Relaxed structures from a DFT study of Cr on Ir's site in Ir (Fm-3m)

They can include metastable forms and reference structures, such as a clean host or a free molecule. Learned potentials proposed many of the starting structures, and made any amorphous part.

A periodic cell (CrIr215, net moment 1 μB), relaxed in r2SCAN:
216
Lattice="0 11.5368 11.5368 11.5368 0 11.5368 11.5368 11.5368 0" pbc="T T T"
Cr 0 0 0
Ir 1.906 1.906 0
Ir 3.854 3.854 0
Ir 5.768 5.768 0
Ir 7.683 7.683 0
Ir 9.631 9.631 0
Ir 1.906 0 1.906
Ir 0 1.906 1.906
Ir 3.841 1.922 1.922
Ir 1.922 3.841 1.922
Ir 5.769 3.845 1.924
Ir 3.845 5.769 1.924
Ir 7.692 5.768 1.924
Ir 5.768 7.692 1.924
Ir 9.615 7.695 1.922
Ir 7.695 9.615 1.922
Ir 11.537 9.631 1.906
Ir 9.631 11.537 1.906
Ir 1.922 1.922 3.841
Ir 5.769 1.924 3.845
Ir 3.843 3.843 3.843
Ir 7.691 3.846 3.846
Ir 1.924 5.769 3.845
Ir 5.768 5.768 3.846
Ir 9.613 5.768 3.845
Ir 3.846 7.691 3.846
Ir 7.693 7.693 3.843
Ir 5.768 9.613 3.845
Ir 9.615 9.615 3.841
Ir 11.537 11.537 3.837
Ir 3.854 0 3.854
Ir 0 3.854 3.854
Ir 11.537 7.683 3.854
Ir 7.683 11.537 3.854
Ir 5.768 0 5.768
Ir 3.845 1.924 5.769
Ir 7.692 1.924 5.768
Ir 1.924 3.845 5.769
Ir 5.768 3.846 5.768
Ir 9.613 3.845 5.768
Ir 0 5.768 5.768
Ir 3.846 5.768 5.768
Ir 7.691 5.768 5.768
Ir 11.537 5.768 5.768
Ir 1.924 7.692 5.768
Ir 5.768 7.691 5.768
Ir 9.613 7.692 5.769
Ir 13.461 7.692 5.769
Ir 3.845 9.613 5.768
Ir 7.692 9.613 5.769
Ir 11.537 9.615 5.765
Ir 15.382 9.613 5.769
Ir 5.768 11.537 5.768
Ir 9.615 11.537 5.765
Ir 13.459 11.537 5.765
Ir 7.692 13.461 5.769
Ir 11.537 13.459 5.765
Ir 9.613 15.382 5.769
Ir 7.683 0 7.683
Ir 5.768 1.924 7.692
Ir 9.615 1.922 7.695
Ir 3.846 3.846 7.691
Ir 7.693 3.843 7.693
Ir 11.537 3.854 7.683
Ir 1.924 5.768 7.692
Ir 5.768 5.768 7.691
Ir 9.613 5.769 7.692
Ir 13.461 5.769 7.692
Ir 0 7.683 7.683
Ir 3.843 7.693 7.693
Ir 7.691 7.691 7.691
Ir 11.537 7.692 7.692
Ir 15.383 7.691 7.691
Ir 1.922 9.615 7.695
Ir 5.769 9.613 7.692
Ir 9.614 9.614 7.691
Ir 13.46 9.614 7.691
Ir 17.305 9.613 7.692
Ir 3.854 11.537 7.683
Ir 7.692 11.537 7.692
Ir 11.537 11.537 7.69
Ir 15.382 11.537 7.692
Ir 5.769 13.461 7.692
Ir 9.614 13.46 7.691
Ir 13.46 13.46 7.691
Ir 7.691 15.383 7.691
Ir 11.537 15.382 7.692
Ir 9.613 17.305 7.692
Ir 9.631 0 9.631
Ir 7.695 1.922 9.615
Ir 11.537 1.906 9.631
Ir 5.768 3.845 9.613
Ir 9.615 3.841 9.615
Ir 3.845 5.768 9.613
Ir 7.692 5.769 9.613
Ir 11.537 5.765 9.615
Ir 15.382 5.769 9.613
Ir 1.922 7.695 9.615
Ir 5.769 7.692 9.613
Ir 9.614 7.691 9.614
Ir 13.46 7.691 9.614
Ir 17.305 7.692 9.613
Ir 0 9.631 9.631
Ir 3.841 9.615 9.615
Ir 7.691 9.614 9.614
Ir 11.537 9.614 9.614
Ir 15.383 9.614 9.614
Ir 1.906 11.537 9.631
Ir 5.765 11.537 9.615
Ir 9.614 11.537 9.614
Ir 13.46 11.537 9.614
Ir 17.308 11.537 9.615
Ir 7.691 13.46 9.614
Ir 11.537 13.46 9.614
Ir 15.383 13.46 9.614
Ir 5.769 15.382 9.613
Ir 9.614 15.383 9.614
Ir 13.46 15.383 9.614
Ir 7.692 17.305 9.613
Ir 11.537 17.308 9.615
Ir 9.631 1.906 11.537
Ir 11.537 3.837 11.537
Ir 7.683 3.854 11.537
Ir 5.768 5.768 11.537
Ir 9.615 5.765 11.537
Ir 13.459 5.765 11.537
Ir 3.854 7.683 11.537
Ir 7.692 7.692 11.537
Ir 11.537 7.69 11.537
Ir 15.382 7.692 11.537
Ir 1.906 9.631 11.537
Ir 5.765 9.615 11.537
Ir 9.614 9.614 11.537
Ir 13.46 9.614 11.537
Ir 17.308 9.615 11.537
Ir 3.837 11.537 11.537
Ir 7.69 11.537 11.537
Ir 11.537 11.537 11.537
Ir 15.383 11.537 11.537
Ir 19.237 11.537 11.537
Ir 5.765 13.459 11.537
Ir 9.614 13.46 11.537
Ir 13.46 13.46 11.537
Ir 17.308 13.459 11.537
Ir 7.692 15.382 11.537
Ir 11.537 15.383 11.537
Ir 15.382 15.382 11.537
Ir 9.615 17.308 11.537
Ir 13.459 17.308 11.537
Ir 11.537 19.237 11.537
Ir 7.692 5.769 13.461
Ir 11.537 5.765 13.459
Ir 5.769 7.692 13.461
Ir 9.614 7.691 13.46
Ir 13.46 7.691 13.46
Ir 7.691 9.614 13.46
Ir 11.537 9.614 13.46
Ir 15.383 9.614 13.46
Ir 5.765 11.537 13.459
Ir 9.614 11.537 13.46
Ir 13.46 11.537 13.46
Ir 17.308 11.537 13.459
Ir 7.691 13.46 13.46
Ir 11.537 13.46 13.46
Ir 15.383 13.46 13.46
Ir 19.232 13.459 13.459
Ir 9.614 15.383 13.46
Ir 13.46 15.383 13.46
Ir 17.305 15.382 13.461
Ir 21.152 15.378 13.459
Ir 11.537 17.308 13.459
Ir 15.382 17.305 13.461
Ir 13.459 19.232 13.459
Ir 15.378 21.152 13.459
Ir 9.613 5.769 15.382
Ir 7.691 7.691 15.383
Ir 11.537 7.692 15.382
Ir 5.769 9.613 15.382
Ir 9.614 9.614 15.383
Ir 13.46 9.614 15.383
Ir 7.692 11.537 15.382
Ir 11.537 11.537 15.383
Ir 15.382 11.537 15.382
Ir 9.614 13.46 15.383
Ir 13.46 13.46 15.383
Ir 17.305 13.461 15.382
Ir 21.152 13.459 15.378
Ir 11.537 15.382 15.382
Ir 15.383 15.383 15.383
Ir 19.23 15.38 15.38
Ir 13.461 17.305 15.382
Ir 17.305 17.305 15.383
Ir 15.38 19.23 15.38
Ir 13.459 21.152 15.378
Ir 9.613 7.692 17.305
Ir 7.692 9.613 17.305
Ir 11.537 9.615 17.308
Ir 9.615 11.537 17.308
Ir 13.459 11.537 17.308
Ir 11.537 13.459 17.308
Ir 15.382 13.461 17.305
Ir 13.461 15.382 17.305
Ir 17.305 15.383 17.305
Ir 15.383 17.305 17.305
Ir 19.228 17.305 17.305
Ir 17.305 19.228 17.305
Ir 11.537 11.537 19.237
Ir 13.459 13.459 19.232
Ir 15.38 15.38 19.23
Ir 17.305 17.305 19.228
Ir 19.23 19.23 19.23
Ir 21.152 21.152 19.232
Ir 15.378 13.459 21.152
Ir 13.459 15.378 21.152
Ir 21.152 19.232 21.152
Ir 19.232 21.152 21.152
